Relaxed structures: P63/mmc VP(10-10) on P63mc AlN(10-10)

5 cells of VP(10-10) on 6 of AlN(10-10), with [0001] along [1-210]; the film is strained by +0.1% and −4.9% in the plane and +2.0% along its normal. The learned potential PET-MAD placed the film on the substrate, for up to three pairs of terminations. DFT then relaxed up to 6 Å on each side of the interface, with the rest of the substrate held and the rest of the film rigid, and the same atoms of each slab alone.

The interface (84 Al, 84 N, 50 P and 50 V atoms), relaxed in r2SCAN+rVV10:
268
Lattice="6.2031 0 0 0 14.9154 0 0 0 46.08" pbc="T T F"
N 3.1 3.088 7.125
N 6.202 3.088 7.125
N 3.1 8.06 7.125
N 6.202 8.06 7.125
N 3.1 13.032 7.125
N 6.202 13.032 7.125
Al 3.099 4.838 7.321
Al 6.2 4.838 7.321
Al 3.099 9.81 7.321
Al 6.2 9.81 7.321
Al 3.099 14.782 7.321
Al 6.2 14.782 7.321
Al 1.55 2.504 7.891
Al 4.652 2.504 7.891
Al 1.55 7.476 7.891
Al 4.652 7.476 7.891
Al 1.55 12.448 7.891
Al 4.652 12.448 7.891
N 1.548 0.605 7.954
N 4.65 0.605 7.954
N 1.548 5.576 7.954
N 4.65 5.576 7.954
N 1.548 10.548 7.954
N 4.65 10.548 7.954
N 1.55 3.065 9.764
N 4.651 3.065 9.764
Al 1.55 4.949 9.8
Al 4.651 4.949 9.8
N 1.55 8.037 9.764
N 4.651 8.037 9.764
Al 1.55 9.921 9.8
Al 4.651 9.921 9.8
N 1.55 13.008 9.764
N 4.651 13.008 9.764
Al 1.55 14.893 9.8
Al 4.651 14.893 9.8
Al 3.101 2.49 10.646
Al 6.202 2.49 10.646
Al 3.101 7.461 10.646
Al 6.202 7.461 10.646
Al 3.101 12.433 10.646
Al 6.202 12.433 10.646
N 3.1 0.586 10.65
N 6.202 0.586 10.65
N 3.1 5.558 10.65
N 6.202 5.558 10.65
N 3.1 10.53 10.65
N 6.202 10.53 10.65
N 0 3.066 12.445
N 3.102 3.066 12.445
Al 0 4.963 12.445
Al 3.102 4.963 12.445
N 0 8.038 12.445
N 3.102 8.038 12.445
Al 0 9.935 12.445
Al 3.102 9.935 12.445
N 0 13.01 12.445
N 3.102 13.01 12.445
Al 0 14.907 12.445
Al 3.102 14.907 12.445
N 1.551 0.58 13.34
N 4.652 0.58 13.34
Al 1.551 2.478 13.34
Al 4.652 2.478 13.34
N 1.551 5.552 13.34
N 4.652 5.552 13.34
Al 1.551 7.449 13.34
Al 4.652 7.449 13.34
N 1.551 10.524 13.34
N 4.652 10.524 13.34
Al 1.551 12.421 13.34
Al 4.652 12.421 13.34
N 1.551 3.066 15.131
N 4.652 3.066 15.131
Al 1.551 4.963 15.131
Al 4.652 4.963 15.131
N 1.551 8.038 15.131
N 4.652 8.038 15.131
Al 1.551 9.935 15.131
Al 4.652 9.935 15.131
N 1.551 13.01 15.131
N 4.652 13.01 15.131
Al 1.551 14.907 15.131
Al 4.652 14.907 15.131
N 0 0.58 16.026
N 3.102 0.58 16.026
Al 0 2.478 16.026
Al 3.102 2.478 16.026
N 0 5.552 16.026
N 3.102 5.552 16.026
Al 0 7.449 16.026
Al 3.102 7.449 16.026
N 0 10.524 16.026
N 3.102 10.524 16.026
Al 0 12.421 16.026
Al 3.102 12.421 16.026
N 0 3.066 17.817
N 3.102 3.066 17.817
Al 0 4.963 17.817
Al 3.102 4.963 17.817
N 0 8.038 17.817
N 3.102 8.038 17.817
Al 0 9.935 17.817
Al 3.102 9.935 17.817
N 0 13.01 17.817
N 3.102 13.01 17.817
Al 0 14.907 17.817
Al 3.102 14.907 17.817
N 1.551 0.58 18.712
N 4.652 0.58 18.712
Al 1.551 2.478 18.712
Al 4.652 2.478 18.712
N 1.551 5.552 18.712
N 4.652 5.552 18.712
Al 1.551 7.449 18.712
Al 4.652 7.449 18.712
N 1.551 10.524 18.712
N 4.652 10.524 18.712
Al 1.551 12.421 18.712
Al 4.652 12.421 18.712
Al 1.551 0.009 20.52
N 1.55 3.066 20.496
N 4.652 3.072 20.5
Al 1.551 4.968 20.518
Al 4.652 4.973 20.517
N 1.55 8.042 20.491
N 4.652 8.032 20.519
Al 1.551 9.937 20.5
Al 4.652 9.929 20.513
N 1.55 13.022 20.5
N 4.652 13.01 20.503
Al 4.652 14.91 20.506
N 3.12 0.584 21.413
N 6.185 0.583 21.413
Al 0.002 2.481 21.379
Al 3.1 2.482 21.379
N 3.105 5.551 21.419
N 6.199 5.55 21.419
Al 0.02 7.439 21.398
Al 3.081 7.439 21.398
N 0 10.528 21.402
N 3.102 10.529 21.402
Al 0.006 12.42 21.375
Al 3.095 12.42 21.375
Al 0.031 0.004 23.233
Al 3.07 0.003 23.233
N 0.007 3.103 23.166
N 3.094 3.103 23.166
N 0.07 8.049 23.183
N 3.031 8.049 23.183
Al 0.097 9.918 23.205
Al 3.004 9.918 23.205
N 3.111 13.021 23.181
N 6.194 13.021 23.181
Al 0.048 5.007 23.254
Al 3.054 5.007 23.254
Al 4.652 7.623 23.94
N 1.551 0.623 24.005
Al 1.551 2.427 23.984
Al 4.652 2.533 23.982
N 4.652 10.365 24.029
Al 4.652 12.305 23.951
Al 1.551 12.394 24.001
N 4.652 0.62 24.137
N 1.551 5.523 24.138
N 4.652 5.717 24.067
N 1.551 10.608 24.078
Al 1.551 7.37 24.245
P 4.652 9.668 25.727
P 4.652 6.101 25.81
P 4.652 0.445 25.921
P 4.652 3.384 26.125
P 4.652 12.429 26.207
V 3.279 7.901 26.806
V 6.024 7.901 26.806
V 3.142 1.904 27.127
V 6.161 1.904 27.127
V 0.009 4.918 27.086
V 3.09 4.918 27.085
V 3.105 10.855 27.082
V 6.198 10.856 27.083
V 3.133 13.912 27.135
V 6.17 13.912 27.135
P 1.55 6.532 27.756
P 1.55 9.268 27.764
P 1.55 0.454 27.939
P 1.55 3.399 27.872
P 1.55 12.385 27.861
P 4.652 7.893 28.686
P 4.651 1.926 28.85
P 4.651 4.93 28.782
P 4.651 10.858 28.789
P 4.651 13.871 28.848
V 0.011 3.443 29.733
V 3.089 3.443 29.732
V 0.013 6.429 29.667
V 3.087 6.429 29.667
V 0.013 9.359 29.666
V 3.087 9.359 29.666
V 0.009 12.349 29.734
V 3.091 12.349 29.734
V 0.02 0.439 29.762
V 3.08 0.439 29.762
P 1.55 1.949 30.699
P 1.55 4.946 30.675
P 1.55 7.894 30.663
P 1.55 10.847 30.673
P 1.55 13.844 30.698
P 4.651 0.438 31.528
P 4.651 3.421 31.528
P 4.651 6.404 31.528
P 4.651 9.387 31.528
P 4.651 12.37 31.528
V 3.101 1.93 32.485
V 6.202 1.93 32.485
V 3.101 4.913 32.485
V 6.202 4.913 32.485
V 3.101 7.896 32.485
V 6.202 7.896 32.485
V 3.101 10.879 32.485
V 6.202 10.879 32.485
V 3.101 13.862 32.485
V 6.202 13.862 32.485
P 1.549 0.438 33.441
P 1.549 3.421 33.441
P 1.549 6.404 33.441
P 1.549 9.387 33.441
P 1.549 12.37 33.441
P 4.652 1.929 34.279
P 4.652 4.912 34.279
P 4.652 7.895 34.279
P 4.652 10.878 34.279
P 4.652 13.861 34.279
V 3.124 0.437 35.231
V 6.179 0.437 35.231
V 3.124 3.42 35.231
V 6.179 3.42 35.231
V 3.124 6.404 35.231
V 6.179 6.403 35.231
V 3.124 9.387 35.231
V 6.179 9.386 35.231
V 3.124 12.37 35.231
V 6.179 12.369 35.231
P 1.55 1.929 36.113
P 1.55 4.912 36.113
P 1.55 7.895 36.113
P 1.55 10.878 36.113
P 1.55 13.861 36.113
P 4.652 0.437 37.133
P 4.652 3.42 37.133
P 4.652 6.403 37.133
P 4.652 9.386 37.133
P 4.652 12.369 37.133
V 0.1 1.926 37.868
V 2.999 1.927 37.868
V 0.1 4.909 37.868
V 2.999 4.91 37.868
V 0.1 7.892 37.868
V 2.999 7.893 37.868
V 0.1 10.875 37.868
V 2.999 10.876 37.868
V 0.1 13.859 37.868
V 2.999 13.859 37.868
P 1.55 0.439 39.001
P 1.55 3.422 39.001
P 1.55 6.405 39.001
P 1.55 9.388 39.001
P 1.55 12.371 39.001

The strained slab of P63/mmc VP(10-10) alone (50 P and 50 V atoms), relaxed in r2SCAN+rVV10:
100
Lattice="6.2031 0 0 0 14.9154 0 0 0 26.88" pbc="T T F"
P 4.651 0.445 6.912
P 4.651 3.428 6.912
P 4.651 6.411 6.912
P 4.651 9.394 6.912
P 4.651 12.377 6.912
V 3.172 1.937 8.002
V 6.129 1.937 8.002
V 3.172 4.92 8.002
V 6.129 4.92 8.002
V 3.172 7.903 8.002
V 6.129 7.903 8.002
V 3.172 10.886 8.002
V 6.129 10.886 8.002
V 3.172 13.869 8.002
V 6.129 13.869 8.002
P 1.549 0.445 8.79
P 1.549 3.428 8.79
P 1.549 6.411 8.79
P 1.549 9.394 8.79
P 1.549 12.378 8.79
P 4.651 1.937 9.755
P 4.651 4.92 9.755
P 4.651 7.903 9.755
P 4.651 10.886 9.755
P 4.651 13.869 9.755
V 0.014 0.446 10.676
V 3.084 0.445 10.676
V 0.014 3.429 10.676
V 3.084 3.429 10.676
V 0.014 6.412 10.676
V 3.084 6.412 10.676
V 0.014 9.395 10.676
V 3.084 9.395 10.676
V 0.014 12.378 10.676
V 3.084 12.378 10.676
P 1.549 1.937 11.635
P 1.549 4.92 11.635
P 1.549 7.903 11.635
P 1.549 10.886 11.635
P 1.549 13.869 11.635
P 4.65 0.446 12.483
P 4.65 3.429 12.483
P 4.65 6.412 12.483
P 4.65 9.395 12.483
P 4.65 12.378 12.483
V 3.101 1.937 13.441
V 6.201 1.938 13.441
V 3.101 4.92 13.441
V 6.201 4.921 13.441
V 3.101 7.903 13.441
V 6.201 7.904 13.441
V 3.101 10.887 13.441
V 6.201 10.887 13.441
V 3.101 13.87 13.441
V 6.201 13.87 13.441
P 1.548 0.446 14.397
P 1.548 3.429 14.397
P 1.548 6.412 14.397
P 1.548 9.395 14.397
P 1.548 12.378 14.397
P 4.651 1.937 15.235
P 4.651 4.92 15.235
P 4.651 7.903 15.235
P 4.651 10.886 15.235
P 4.651 13.869 15.235
V 3.123 0.445 16.187
V 6.178 0.445 16.186
V 3.123 3.428 16.187
V 6.178 3.428 16.186
V 3.123 6.411 16.187
V 6.178 6.411 16.186
V 3.123 9.394 16.187
V 6.178 9.394 16.186
V 3.123 12.377 16.187
V 6.178 12.377 16.186
P 1.549 1.937 17.068
P 1.549 4.92 17.068
P 1.549 7.903 17.068
P 1.549 10.886 17.068
P 1.549 13.869 17.068
P 4.651 0.444 18.088
P 4.651 3.427 18.088
P 4.651 6.41 18.088
P 4.651 9.393 18.088
P 4.651 12.377 18.088
V 0.099 1.934 18.823
V 2.998 1.935 18.824
V 0.099 4.917 18.823
V 2.998 4.918 18.824
V 0.099 7.9 18.823
V 2.998 7.901 18.824
V 0.099 10.883 18.823
V 2.998 10.884 18.824
V 0.099 13.866 18.823
V 2.998 13.867 18.824
P 1.549 0.447 19.956
P 1.549 3.43 19.956
P 1.549 6.413 19.956
P 1.549 9.396 19.956
P 1.549 12.379 19.956
